Relaxed point defects in MoTe2As2 (P3)

Each is one defect in a periodic cell, named by the atoms that it adds and removes. Nearby atoms may have rearranged, and its site needn't be the most stable one. Unless it was free, the lattice is the bulk crystal's, which may come from another functional.

Mo in place of one Te atom (As42Mo22Te41, charge -4), relaxed in r2SCAN+rVV10:
105
Lattice="9.3962 0 -12.4373 -4.6981 8.1373 -12.4373 4.6981 8.1373 12.4373" pbc="T T T"
As 4.72 8.204 -19.031
As 5.333 6.142 -17.829
As 2.605 8.547 -17.763
As 5.989 9.718 -17.529
Te 6.764 3.073 -14.271
Te 2.824 7.787 -14.291
Te -0.653 8.887 -14.347
Te 8.599 8.893 -14.271
Te 2.159 11.192 -14.312
Te 7.92 12.337 -14.275
Te 3.436 4.288 -14.224
Te 6.107 6.545 -14.245
Mo 4.651 9.92 -13.566
Mo 8.758 3.451 -12.459
Mo 2.045 5.834 -12.461
Mo -1.32 6.984 -12.504
Mo 1.294 9.264 -12.517
Mo 7.267 10.417 -12.493
Mo 5.496 4.599 -12.417
Mo 8.039 6.921 -12.425
Mo 6.642 13.953 -12.438
Mo 4.845 7.859 -12.304
Mo 4.084 11.926 -12.344
Te 3.388 4.281 -10.692
Te 0.007 5.421 -10.7
Te 9.468 5.395 -10.677
Te -0.647 8.887 -10.669
Te 8.702 8.918 -10.7
Te 5.282 10.048 -10.71
Te 2.022 11.233 -10.679
Te 8.01 12.35 -10.707
Te 7.442 15.879 -10.68
Te 6.794 3.042 -10.622
Te 2.675 7.746 -10.637
Te 6.17 6.439 -10.46
Te 4.739 13.736 -10.464
As 4.668 8.135 -7.087
As 5.375 11.655 -7.052
As 0.664 3.511 -6.954
As 8.055 9.312 -6.987
As 11.386 10.49 -6.962
As 2.669 13.957 -7.041
As 3.38 1.187 -6.896
As 4.013 4.634 -6.9
As 7.385 5.776 -6.872
As 10.696 6.935 -6.934
As 1.26 6.992 -6.896
As 1.9 10.466 -6.939
As 8.735 12.83 -6.923
As 6.063 15.164 -6.862
As -2.037 5.855 -6.791
As -0.731 12.726 -6.835
As 6.692 2.338 -6.736
As 10.051 3.423 -6.614
As -1.434 9.313 -6.598
As 5.994 9.698 -5.683
As 3.354 12.035 -5.66
As 5.327 6.263 -5.588
As 2.705 8.55 -5.621
As 9.374 10.864 -5.563
As 6.687 13.163 -5.561
As 3.981 15.475 -5.559
As -1.335 3.842 -5.53
As 1.994 5.055 -5.538
As 8.701 7.401 -5.543
As 4.641 2.74 -5.42
As 11.399 5.117 -5.409
As -0.655 7.336 -5.356
As 0.028 10.892 -5.359
As 7.996 3.92 -5.335
Te 3.424 4.25 -1.859
Te 9.414 5.486 -1.867
Te 2.687 7.731 -1.859
Te 1.981 11.226 -1.856
Te 4.749 13.575 -1.853
Te 1.352 14.705 -1.858
Te 0.706 1.939 -1.836
Te 0.024 5.411 -1.801
Te 6.118 6.612 -1.797
Te 12.1 7.718 -1.797
Te 8.768 8.957 -1.828
Te 5.385 10.096 -1.842
Mo 2.756 2.287 -0.068
Mo 5.427 4.632 -0.054
Mo 2.07 5.795 -0.053
Mo 4.695 8.157 -0.058
Mo 1.32 9.262 -0.075
Mo 4.025 11.635 -0.068
Mo 0.63 12.781 -0.072
Mo 0.052 16.265 -0.051
Mo 8.146 7.044 0.003
Mo 10.78 9.313 -0.02
Mo 7.406 10.474 -0.036
Te 0.746 1.914 1.748
Te 3.415 4.241 1.726
Te 6.058 6.6 1.724
Te 2.688 7.753 1.735
Te 5.362 10.088 1.737
Te 1.98 11.228 1.689
Te 1.357 14.697 1.734
Te 8.764 8.982 1.782
As 4.674 8.136 5.36
As 5.364 6.242 6.793
As 2.691 8.531 6.797
As 5.989 9.663 6.814

Mo in place of one Te atom (As42Mo22Te41, charge +1, atomic moments summing to 0.8 μB), loosely relaxed in r2SCAN+rVV10:
105
Lattice="9.3962 0 -12.4373 -4.6981 8.1373 -12.4373 4.6981 8.1373 12.4373" pbc="T T T"
As 4.693 8.132 -19.429
As 5.366 6.236 -17.999
As 2.71 8.529 -17.996
As 6.02 9.687 -18.027
Te 6.694 3.107 -14.257
Te 6.022 6.582 -14.254
Te 2.69 7.737 -14.194
Te -0.649 8.892 -14.215
Te 5.361 10.078 -14.2
Te 2.016 11.242 -14.199
Te 8.046 12.398 -14.204
Mo 8.76 3.563 -12.466
Mo 8.095 6.929 -12.475
Mo 9.394 0.022 -12.42
Mo 5.37 4.654 -12.441
Mo 2.015 5.803 -12.404
Mo -1.333 6.97 -12.404
Mo 4.72 8.131 -12.416
Mo 1.35 9.299 -12.409
Mo 7.385 10.434 -12.422
Mo 4.031 11.63 -12.4
Mo 6.707 13.949 -12.401
Mo 9.383 5.432 -10.952
Te 10.07 1.996 -10.636
Te 6.769 3.168 -10.639
Te 3.361 4.252 -10.628
Te 0.002 5.419 -10.601
Te -3.367 6.601 -10.617
Te 6.097 6.563 -10.63
Te 2.707 7.748 -10.613
Te 8.754 8.839 -10.642
Te -0.665 8.916 -10.629
Te 5.374 10.066 -10.611
Te 1.995 11.258 -10.624
Te 8.047 12.376 -10.625
Te 4.7 13.563 -10.595
Te 7.393 15.901 -10.612
As 10.068 3.505 -6.951
As 7.404 5.8 -6.958
As 4.698 8.142 -7.001
As 3.368 1.169 -6.873
As 6.681 2.321 -6.898
As 0.674 3.493 -6.918
As 4.032 4.618 -6.9
As -2.007 5.804 -6.921
As 1.333 6.971 -6.919
As 10.72 6.961 -6.946
As -1.32 9.315 -6.898
As 8.07 9.323 -6.895
As 1.997 10.467 -6.878
As 11.381 10.47 -6.894
As 5.372 11.637 -6.902
As -0.659 12.762 -6.896
As 8.725 12.764 -6.867
As 2.695 13.941 -6.907
As 6.032 15.102 -6.896
As 8.059 3.883 -5.556
As 5.375 6.227 -5.6
As 8.717 7.356 -5.552
As 2.713 8.516 -5.564
As 6.021 9.67 -5.564
As 4.698 2.721 -5.469
As -1.34 3.878 -5.53
As 11.399 5.048 -5.549
As 2.014 5.051 -5.53
As -0.68 7.365 -5.529
As 9.396 10.85 -5.462
As -0.005 10.856 -5.471
As 3.359 12.018 -5.511
As 6.704 13.184 -5.498
As 4.02 15.497 -5.505
Te 0.002 5.43 -1.941
Te 0.686 1.93 -1.815
Te 3.364 4.239 -1.822
Te 9.396 5.426 -1.766
Te 6.049 6.589 -1.765
Te 12.082 7.741 -1.763
Te 2.69 7.754 -1.81
Te -0.658 8.935 -1.83
Te 8.732 8.905 -1.76
Te 5.36 10.069 -1.756
Te 2.02 11.252 -1.776
Te 8.035 12.387 -1.775
Te 4.7 13.557 -1.768
Te 1.354 14.732 -1.757
Mo 2.688 2.318 -0.008
Mo 5.342 4.663 0.017
Mo 1.939 5.791 -0.022
Mo 8.056 6.967 0.039
Mo 4.687 8.115 0.022
Mo 1.344 9.29 -0.007
Mo 10.769 9.319 0.016
Mo 7.384 10.451 0.03
Mo 4.028 11.621 0.034
Mo 0.665 12.789 0.023
Te 3.278 4.266 1.801
Te 6.029 6.585 1.831
Te 2.632 7.71 1.809
Te 8.757 8.917 1.815
Te 5.361 10.051 1.826
Te 2.005 11.233 1.803
As 4.701 8.132 5.444
As 2.697 8.514 6.85
As 5.358 6.229 6.873
As 6.01 9.674 6.877

Mo in place of one Te atom (As42Mo22Te41, charge -1, atomic moments summing to 0.7 μB), loosely relaxed in r2SCAN+rVV10:
105
Lattice="9.3962 0 -12.4373 -4.6981 8.1373 -12.4373 4.6981 8.1373 12.4373" pbc="T T T"
As 4.696 8.139 -19.449
As 5.352 6.218 -18.04
As 2.699 8.5 -18.022
As 6.017 9.663 -18.005
Te -0.616 8.913 -14.27
Te 2.148 11.29 -14.26
Te 6.723 3.093 -14.221
Te 3.376 4.303 -14.233
Te 6.091 6.58 -14.225
Te 2.752 7.755 -14.206
Te 5.398 10.031 -14.225
Te 7.902 12.382 -14.242
Mo 8.775 3.497 -12.467
Mo -1.348 6.975 -12.484
Mo 1.4 9.33 -12.452
Mo 5.391 4.665 -12.433
Mo 2.014 5.837 -12.44
Mo 8.11 6.941 -12.445
Mo 4.78 8.101 -12.392
Mo 7.354 10.404 -12.415
Mo 6.58 13.921 -12.441
Mo 4.147 11.348 -12.27
Te 6.767 3.116 -10.666
Te 9.466 5.41 -10.658
Te -0.023 5.452 -10.662
Te -0.652 8.908 -10.706
Te 8.799 8.891 -10.675
Te 7.994 12.399 -10.677
Te 4.6 13.551 -10.668
Te 7.35 15.856 -10.664
Te 3.365 4.339 -10.627
Te 6.114 6.544 -10.62
Te 2.708 7.772 -10.646
Te 1.986 11.249 -10.619
Te 5.497 9.916 -10.443
As 4.685 8.105 -6.959
As 5.368 11.618 -7.002
As 8.745 12.754 -6.957
As 2.684 13.945 -6.983
As 6.021 15.117 -6.98
As 6.68 2.344 -6.854
As 0.687 3.495 -6.906
As 10.061 3.494 -6.907
As -2.005 5.808 -6.947
As 7.385 5.801 -6.866
As 1.336 6.957 -6.891
As 10.722 6.964 -6.904
As -1.325 9.305 -6.891
As 8.072 9.289 -6.888
As 1.978 10.449 -6.924
As 11.39 10.454 -6.913
As -0.691 12.755 -6.888
As 3.369 1.183 -6.849
As 4.032 4.614 -6.82
As 6.01 9.696 -5.591
As 3.365 12.019 -5.599
As 6.705 13.177 -5.614
As 4.024 15.464 -5.551
As -1.35 3.881 -5.548
As 8.07 3.877 -5.485
As 1.995 5.043 -5.477
As 11.39 5.046 -5.504
As 5.359 6.226 -5.503
As -0.691 7.353 -5.521
As 8.729 7.362 -5.488
As 2.693 8.537 -5.548
As 0.005 10.852 -5.477
As 9.393 10.866 -5.502
As 4.699 2.702 -5.408
Te 3.395 4.262 -1.854
Te 0.658 1.925 -1.833
Te 0.037 5.424 -1.838
Te 6.188 6.613 -1.827
Te 11.934 7.686 -1.803
Te 2.751 7.75 -1.821
Te -0.656 8.909 -1.794
Te 8.73 8.976 -1.793
Te 5.406 10.123 -1.772
Te 1.999 11.256 -1.846
Te 4.709 13.579 -1.83
Te 1.303 14.72 -1.819
Mo 8.71 5.284 -1.105
Mo 2.708 2.318 -0.064
Mo 5.399 4.674 -0.062
Mo 2.055 5.805 -0.047
Mo 4.76 8.143 -0.015
Mo 14.04 8.137 -0.043
Mo 1.389 9.307 -0.047
Mo 10.704 9.317 0.02
Mo 7.425 10.539 0.034
Mo 4.007 11.661 -0.025
Mo 0.615 12.761 -0.046
Mo 8.035 7.264 0.157
Te 0.695 1.911 1.746
Te 3.386 4.248 1.727
Te 1.298 14.716 1.726
Te 6 6.598 1.839
Te 2.726 7.758 1.751
Te 5.365 10.108 1.772
Te 1.991 11.259 1.752
Te 8.781 9.102 1.965
As 4.697 8.14 5.426
As 5.368 6.227 6.837
As 2.716 8.523 6.869
As 5.999 9.665 6.889

Mo in place of one Te atom (As42Mo22Te41, charge -3, atomic moments summing to 0.9 μB), loosely relaxed in r2SCAN+rVV10:
105
Lattice="9.3962 0 -12.4373 -4.6981 8.1373 -12.4373 4.6981 8.1373 12.4373" pbc="T T T"
As 4.7 8.209 -19.009
As 5.309 6.136 -17.813
As 2.593 8.544 -17.755
As 5.975 9.712 -17.498
Te 6.767 3.076 -14.266
Te 2.843 7.782 -14.273
Te -0.657 8.885 -14.324
Te 8.605 8.888 -14.269
Te 2.173 11.195 -14.296
Te 7.919 12.332 -14.276
Te 3.432 4.287 -14.225
Te 6.12 6.541 -14.245
Mo 4.704 9.922 -13.595
Mo 8.775 3.445 -12.463
Mo 2.04 5.834 -12.466
Mo -1.33 6.956 -12.507
Mo 1.316 9.267 -12.515
Mo 7.281 10.414 -12.489
Mo 5.49 4.603 -12.421
Mo 8.058 6.914 -12.427
Mo 4.092 11.915 -12.351
Mo 6.663 13.96 -12.445
Mo 4.854 7.859 -12.307
Te 3.385 4.28 -10.697
Te 0.008 5.416 -10.7
Te 9.479 5.39 -10.676
Te -0.652 8.887 -10.698
Te 8.712 8.91 -10.704
Te 5.291 10.046 -10.709
Te 2.03 11.234 -10.686
Te 8.013 12.349 -10.708
Te 7.447 15.881 -10.679
Te 6.801 3.045 -10.634
Te 2.684 7.742 -10.639
Te 6.179 6.435 -10.469
Te 4.749 13.734 -10.483
As 4.663 8.135 -7.089
As 5.36 11.66 -7.064
As 0.651 3.522 -6.957
As 8.05 9.307 -6.991
As 11.38 10.495 -6.969
As 2.673 13.96 -7.043
As 3.372 1.194 -6.91
As 4.007 4.636 -6.892
As 7.386 5.774 -6.864
As 10.698 6.934 -6.928
As 1.242 7.001 -6.882
As 1.896 10.465 -6.931
As 8.729 12.835 -6.924
As 6.054 15.168 -6.867
As -2.043 5.859 -6.762
As -0.741 12.726 -6.823
As 6.7 2.345 -6.727
As 10.05 3.427 -6.583
As -1.436 9.313 -6.551
As 5.984 9.703 -5.692
As 3.353 12.035 -5.661
As 5.323 6.271 -5.586
As 2.707 8.55 -5.615
As 9.365 10.865 -5.573
As 6.679 13.16 -5.568
As 3.967 15.483 -5.572
As -1.345 3.841 -5.523
As 1.982 5.055 -5.533
As 8.697 7.411 -5.544
As 4.629 2.744 -5.428
As 11.407 5.126 -5.387
As 7.986 3.929 -5.319
As -0.655 7.331 -5.319
As 0.029 10.901 -5.345
Te 0.699 1.932 -1.85
Te 3.423 4.249 -1.862
Te 9.423 5.491 -1.862
Te 2.688 7.73 -1.87
Te 5.389 10.092 -1.851
Te 1.989 11.224 -1.854
Te 4.748 13.568 -1.86
Te 1.347 14.698 -1.864
Te 0.033 5.406 -1.807
Te 6.118 6.612 -1.802
Te 12.105 7.722 -1.808
Te 8.771 8.956 -1.827
Mo 2.724 2.303 -0.074
Mo 5.427 4.632 -0.062
Mo 2.074 5.797 -0.057
Mo 4.693 8.156 -0.064
Mo 1.324 9.256 -0.08
Mo 4.038 11.63 -0.071
Mo 0.623 12.781 -0.076
Mo 0.053 16.263 -0.054
Mo 8.141 7.042 -0.002
Mo 10.788 9.309 -0.023
Mo 7.404 10.475 -0.038
Te 3.415 4.241 1.719
Te 6.057 6.598 1.714
Te 2.691 7.752 1.736
Te 5.366 10.083 1.738
Te 1.984 11.225 1.68
Te 1.352 14.687 1.734
Te 0.741 1.908 1.755
Te 8.767 8.979 1.775
As 4.664 8.143 5.349
As 5.36 6.255 6.784
As 2.688 8.539 6.793
As 5.985 9.668 6.802

As in place of one Mo atom (As43Mo20Te42, charge +1, atomic moments summing to 1.6 μB), relaxed in r2SCAN+rVV10:
105
Lattice="9.3962 0 -12.4373 -4.6981 8.1373 -12.4373 4.6981 8.1373 12.4373" pbc="T T T"
As 4.67 8.189 -19.399
As 5.374 6.208 -18.108
As 6.023 9.693 -17.965
As 2.712 8.552 -17.92
Te 7.815 12.253 -14.411
Te -0.59 8.981 -14.255
Te 5.261 10.004 -14.271
Te 6.729 3.1 -14.243
Te 6.049 6.554 -14.216
Te 2.672 7.684 -14.203
Mo 7.242 10.369 -12.475
Mo 6.67 13.957 -12.506
Mo 8.747 3.483 -12.432
Mo 5.371 4.616 -12.426
Mo 2.03 5.761 -12.4
Mo 8.057 6.928 -12.414
Mo -1.237 7.078 -12.443
Mo 4.68 8.101 -12.426
Mo 1.383 9.312 -12.424
Mo 4.044 11.617 -12.438
Te 6.731 3.068 -10.651
Te -3.239 6.639 -10.693
Te 7.975 12.264 -10.711
Te 7.413 15.855 -10.668
Te 3.377 4.216 -10.614
Te 0.021 5.436 -10.606
Te 9.396 5.394 -10.608
Te 6.029 6.551 -10.623
Te 2.694 7.722 -10.617
Te 8.701 8.88 -10.649
Te -0.605 8.961 -10.615
Te 5.31 10.025 -10.609
Te 2.048 11.244 -10.625
Te 4.741 13.55 -10.634
As 0.722 3.525 -7.085
As -2.025 5.888 -7.1
As 10.697 6.951 -7.063
As 7.978 9.32 -7.014
As 8.655 12.837 -7.023
As 10.047 3.501 -6.885
As 4.035 4.641 -6.861
As 7.353 5.796 -6.914
As 1.337 7.012 -6.922
As 4.67 8.16 -6.91
As -1.326 9.357 -6.857
As 3.394 1.162 -6.828
As 6.676 2.348 -6.811
As 1.99 10.507 -6.771
As 5.31 11.658 -6.802
As -0.662 12.762 -6.841
As 2.7 13.935 -6.761
As 6.004 15.14 -6.809
As -1.374 3.883 -5.818
As 9.413 10.876 -5.731
As 1.96 5.044 -5.569
As 11.374 5.117 -5.555
As -0.716 7.34 -5.575
As 8.727 7.415 -5.635
As 8.052 3.918 -5.478
As 5.355 6.238 -5.519
As 2.674 8.523 -5.489
As 6.047 9.686 -5.521
As 6.742 13.193 -5.485
As 4.67 2.748 -5.413
As -0.027 10.87 -5.384
As 4.01 15.527 -5.39
As 3.336 12.016 -5.344
Te 1.543 14.936 -1.954
Te 12.075 7.749 -1.89
Te 0.684 1.984 -1.82
Te 6.72 3.111 -1.788
Te 3.361 4.273 -1.771
Te 0.023 5.422 -1.783
Te 9.352 5.429 -1.834
Te 2.728 7.716 -1.769
Te 8.728 8.899 -1.794
Te 5.372 10.031 -1.769
Te 8.059 12.351 -1.776
Te 6.043 6.591 -1.734
Te -0.631 8.875 -1.746
Te 4.71 13.5 -1.732
Te 1.936 11.325 -1.296
As 0.051 13.489 -0.208
Mo 2.703 2.306 0
Mo 5.375 4.628 0.027
Mo 2.027 5.803 0.045
Mo 8.083 6.957 0.019
Mo 10.775 9.275 -0.03
Mo 7.392 10.414 0.031
Mo 4.699 8.134 0.07
Mo 1.418 9.11 0.102
Mo 4.201 11.519 0.121
Te 0.678 1.896 1.782
Te 3.355 4.223 1.814
Te 6.077 6.553 1.826
Te 8.791 8.883 1.8
Te 2.099 11.134 1.828
Te 2.744 7.657 1.921
Te 5.464 9.987 1.926
As 1.977 10.471 5.234
As 4.733 8.108 5.348
As 2.672 8.574 6.641
As 5.958 9.721 6.779
As 5.307 6.283 6.91
Mo 4.69 8.167 12.363

As in place of one Mo atom (As43Mo20Te42, charge -1), relaxed in r2SCAN+rVV10:
105
Lattice="9.3962 0 -12.4373 -4.6981 8.1373 -12.4373 4.6981 8.1373 12.4373" pbc="T T T"
As 4.693 8.161 -19.416
As 5.375 6.221 -18.049
As 2.709 8.53 -17.972
As 6.017 9.674 -17.96
Te 6.727 3.083 -14.226
Te 6.036 6.575 -14.219
Te 2.655 7.704 -14.218
Te 8.694 8.899 -14.235
Te -0.631 8.963 -14.229
Te 5.284 10.033 -14.224
Te 7.99 12.262 -14.171
Mo 8.741 3.5 -12.428
Mo 5.365 4.63 -12.441
Mo 1.994 5.767 -12.431
Mo 8.058 6.961 -12.437
Mo -1.234 7.072 -12.386
Mo 4.646 8.102 -12.428
Mo 1.365 9.324 -12.428
Mo 7.251 10.363 -12.404
Mo 4.021 11.63 -12.416
Mo 6.637 13.919 -12.378
As 9.427 13.518 -12.257
Te 3.35 4.218 -10.654
Te 8.77 8.903 -10.68
Te 10.081 1.997 -10.6
Te 6.718 3.107 -10.648
Te -0.021 5.36 -10.649
Te 9.406 5.435 -10.632
Te 6.031 6.572 -10.646
Te 2.654 7.706 -10.632
Te -0.598 8.988 -10.597
Te 5.267 10.005 -10.597
Te 2.014 11.261 -10.631
Te 4.649 13.566 -10.589
Te 7.392 15.886 -10.594
Te -3.193 6.811 -10.46
Te 7.797 12.248 -10.487
As 11.405 10.469 -7.085
As 0.701 3.497 -6.984
As -1.995 5.838 -6.986
As 10.735 6.946 -6.953
As 4.68 8.141 -6.971
As 8.042 9.306 -6.977
As 8.71 12.798 -6.957
As 3.383 1.166 -6.87
As 6.692 2.33 -6.869
As 10.081 3.503 -6.87
As 4.033 4.628 -6.889
As 7.38 5.793 -6.934
As 1.333 6.986 -6.9
As 5.345 11.643 -6.891
As 2.682 13.944 -6.855
As 6.027 15.112 -6.882
As -1.313 9.327 -6.827
As 1.987 10.485 -6.792
As -0.659 12.759 -6.811
As -1.357 3.861 -5.656
As 5.364 6.23 -5.564
As 8.718 7.382 -5.582
As 6.041 9.676 -5.576
As 9.433 10.852 -5.626
As 4.694 2.727 -5.458
As 8.049 3.894 -5.507
As 1.997 5.038 -5.538
As 11.399 5.077 -5.477
As -0.687 7.337 -5.507
As 2.708 8.515 -5.508
As 6.726 13.179 -5.518
As 4.023 15.508 -5.477
As -0.009 10.858 -5.371
As 3.368 12.034 -5.44
Te 2.158 11.049 -2.019
Te 0.681 1.944 -1.772
Te 6.725 3.105 -1.795
Te 3.362 4.253 -1.793
Te 0.007 5.424 -1.801
Te 9.412 5.412 -1.8
Te 6.072 6.572 -1.796
Te 2.716 7.675 -1.847
Te 8.767 8.887 -1.801
Te 5.412 10.03 -1.848
Te 8.056 12.372 -1.802
Te 4.689 13.56 -1.791
Te 12.122 7.703 -1.746
Te 1.489 14.774 -1.725
Mo 1.374 9.189 -0.085
Mo 4.112 11.562 -0.071
Mo 2.701 2.333 0.021
Mo 5.375 4.642 -0.003
Mo 2.029 5.797 0.004
Mo 8.073 6.953 0.001
Mo 4.707 8.123 -0.033
Mo 10.765 9.282 0.013
Mo 7.404 10.413 -0.013
Mo 0.04 0.065 0.063
Te 1.867 11.384 1.308
Te 3.363 4.277 1.804
Te 6.036 6.591 1.781
Te 2.705 7.76 1.783
Te 8.745 8.893 1.791
Te 5.373 10.044 1.778
As 4.715 8.112 5.439
As 2.683 8.573 6.779
As 6.008 9.692 6.85
As 5.355 6.252 6.936

As in place of one Mo atom (As43Mo20Te42, charge -3), relaxed in r2SCAN+rVV10:
105
Lattice="9.3962 0 -12.4373 -4.6981 8.1373 -12.4373 4.6981 8.1373 12.4373" pbc="T T T"
As 4.695 8.15 -19.435
As 5.364 6.217 -18.048
As 2.709 8.531 -17.989
As 6.015 9.667 -17.974
Te -0.637 8.974 -14.276
Te 5.281 10.04 -14.258
Te 7.914 12.283 -14.3
Te 6.728 3.094 -14.23
Te 6.039 6.587 -14.216
Te 2.65 7.712 -14.227
Mo 8.745 3.534 -12.434
Mo 5.359 4.634 -12.446
Mo 2.001 5.776 -12.44
Mo 8.065 6.963 -12.438
Mo -1.235 7.107 -12.431
Mo 4.646 8.129 -12.438
Mo 1.332 9.319 -12.441
Mo 7.239 10.364 -12.441
Mo 4.02 11.619 -12.43
Mo 6.653 13.904 -12.427
Te 6.72 3.102 -10.665
Te 3.344 4.229 -10.657
Te -0.031 5.385 -10.678
Te 6.027 6.583 -10.659
Te 8.75 8.919 -10.686
Te 9.406 5.447 -10.62
Te 2.652 7.722 -10.645
Te -0.622 8.974 -10.6
Te 5.292 10.025 -10.604
Te 2.01 11.244 -10.644
Te 7.879 12.268 -10.558
Te 4.675 13.549 -10.616
Te 7.413 15.863 -10.639
Te -3.219 6.756 -10.534
As 0.686 3.491 -6.987
As -2.009 5.831 -6.992
As 4.673 8.143 -6.977
As 11.374 10.462 -7.014
As 8.712 12.778 -6.953
As 3.374 1.162 -6.863
As 6.687 2.332 -6.885
As 10.079 3.502 -6.88
As 4.031 4.628 -6.902
As 7.383 5.804 -6.934
As 1.33 6.987 -6.909
As 10.726 6.96 -6.937
As 8.058 9.31 -6.933
As 5.336 11.642 -6.887
As 6.019 15.114 -6.895
As -1.308 9.334 -6.835
As 1.985 10.49 -6.78
As -0.658 12.754 -6.812
As 2.68 13.934 -6.828
As -1.354 3.872 -5.635
As 1.994 5.037 -5.55
As 5.356 6.23 -5.571
As 6.03 9.675 -5.57
As 4.695 2.73 -5.465
As 8.046 3.893 -5.518
As 11.395 5.074 -5.482
As -0.694 7.337 -5.518
As 8.716 7.371 -5.549
As 2.704 8.511 -5.507
As 9.399 10.867 -5.544
As 6.723 13.184 -5.526
As 4.028 15.508 -5.467
As -0.01 10.861 -5.355
As 3.367 12.024 -5.408
Te 2.092 11.128 -1.862
Te 1.484 14.865 -1.86
Te 0.68 1.982 -1.782
Te 6.71 3.104 -1.795
Te 3.369 4.269 -1.802
Te 0.015 5.444 -1.811
Te 9.382 5.409 -1.808
Te 6.06 6.577 -1.793
Te 2.716 7.704 -1.802
Te 12.116 7.705 -1.784
Te -0.663 8.917 -1.777
Te 8.759 8.879 -1.799
Te 5.405 10.031 -1.819
Te 8.049 12.373 -1.803
Te 4.665 13.532 -1.769
Mo 0.047 0.056 0.009
Mo 2.719 2.338 0.002
Mo 5.372 4.652 0.001
Mo 2.032 5.788 0.008
Mo 8.054 6.944 0.003
Mo 4.726 8.117 -0.001
Mo 1.39 9.209 -0.019
Mo 10.773 9.274 -0.008
Mo 7.411 10.41 -0.009
Mo 4.105 11.534 -0.017
As 0.108 13.451 0.028
Te 2.044 11.205 1.722
Te 0.687 1.983 1.799
Te 3.365 4.266 1.804
Te 6.045 6.578 1.805
Te 2.713 7.735 1.808
Te 8.763 8.882 1.781
Te 5.405 10.034 1.809
As 4.706 8.115 5.455
As 2.686 8.556 6.826
As 6 9.694 6.862
As 5.343 6.245 6.95

As in place of one Mo atom (As43Mo20Te42, charge -5), relaxed in r2SCAN+rVV10:
105
Lattice="9.3962 0 -12.4373 -4.6981 8.1373 -12.4373 4.6981 8.1373 12.4373" pbc="T T T"
As 4.698 8.146 -19.43
As 5.364 6.213 -18.03
As 2.725 8.536 -17.976
As 6.011 9.677 -17.979
Te -0.634 8.986 -14.289
Te 5.26 10.031 -14.277
Te 7.886 12.264 -14.306
Te 6.741 3.094 -14.225
Te 6.034 6.59 -14.209
Te 2.637 7.703 -14.235
Mo 8.769 3.534 -12.433
Mo 5.36 4.627 -12.445
Mo 1.998 5.773 -12.441
Mo 8.067 6.966 -12.44
Mo -1.236 7.144 -12.433
Mo 4.624 8.134 -12.439
Mo 1.33 9.312 -12.444
Mo 7.192 10.366 -12.442
Mo 4.03 11.621 -12.432
Mo 6.615 13.87 -12.428
Te 6.733 3.1 -10.665
Te 3.341 4.221 -10.662
Te -0.052 5.375 -10.697
Te 6.023 6.586 -10.664
Te 8.764 8.939 -10.713
Te 2.011 11.241 -10.65
Te 9.413 5.459 -10.622
Te 2.639 7.715 -10.641
Te -0.618 8.988 -10.591
Te 5.272 10.018 -10.59
Te 7.853 12.25 -10.552
Te 4.669 13.546 -10.594
Te 7.424 15.851 -10.646
Te -3.203 6.776 -10.535
As 0.681 3.492 -6.991
As -2.004 5.833 -6.967
As 4.662 8.14 -7.001
As 8.053 9.307 -6.961
As 11.385 10.464 -7.007
As 8.712 12.785 -6.954
As 3.392 1.153 -6.858
As 6.698 2.332 -6.872
As 10.065 3.51 -6.896
As 4.028 4.624 -6.912
As 7.394 5.796 -6.931
As 1.319 6.988 -6.903
As 10.718 6.966 -6.94
As 5.326 11.651 -6.898
As 6.015 15.124 -6.886
As -1.298 9.326 -6.825
As 1.98 10.507 -6.776
As -0.647 12.755 -6.814
As 2.68 13.937 -6.798
As -1.345 3.869 -5.62
As 5.346 6.236 -5.585
As 8.706 7.382 -5.558
As 6.03 9.67 -5.594
As 9.387 10.863 -5.561
As 4.689 2.74 -5.466
As 8.064 3.899 -5.505
As 2.008 5.029 -5.548
As 11.393 5.075 -5.49
As -0.69 7.343 -5.495
As 2.711 8.51 -5.517
As 6.723 13.177 -5.525
As 3.378 12.022 -5.392
As 4.04 15.519 -5.443
As -0.011 10.87 -5.35
Te 2.102 11.118 -1.857
Te 1.498 14.883 -1.859
Te 0.677 1.99 -1.81
Te 6.711 3.102 -1.793
Te 3.366 4.266 -1.802
Te 9.378 5.403 -1.83
Te 0.02 5.454 -1.811
Te 6.057 6.577 -1.787
Te 2.73 7.686 -1.836
Te 12.129 7.695 -1.777
Te -0.65 8.936 -1.755
Te 8.77 8.87 -1.793
Te 5.417 10.019 -1.846
Te 8.047 12.367 -1.801
Te 4.646 13.522 -1.752
Mo 0.084 0.093 0.01
Mo 2.702 2.332 -0.001
Mo 5.37 4.645 0
Mo 2.043 5.801 0.005
Mo 8.064 6.927 0.001
Mo 4.71 8.128 -0.004
Mo 1.448 9.174 -0.023
Mo 10.785 9.271 -0.006
Mo 7.402 10.395 -0.011
Mo 4.129 11.48 -0.016
As 0.016 13.547 0.026
Te 2.047 11.201 1.7
Te 0.688 1.991 1.825
Te 3.362 4.263 1.797
Te 6.043 6.577 1.794
Te 2.727 7.72 1.834
Te 8.771 8.874 1.773
Te 5.419 10.021 1.832
As 4.699 8.11 5.461
As 2.693 8.554 6.838
As 6.009 9.697 6.861
As 5.328 6.249 6.968
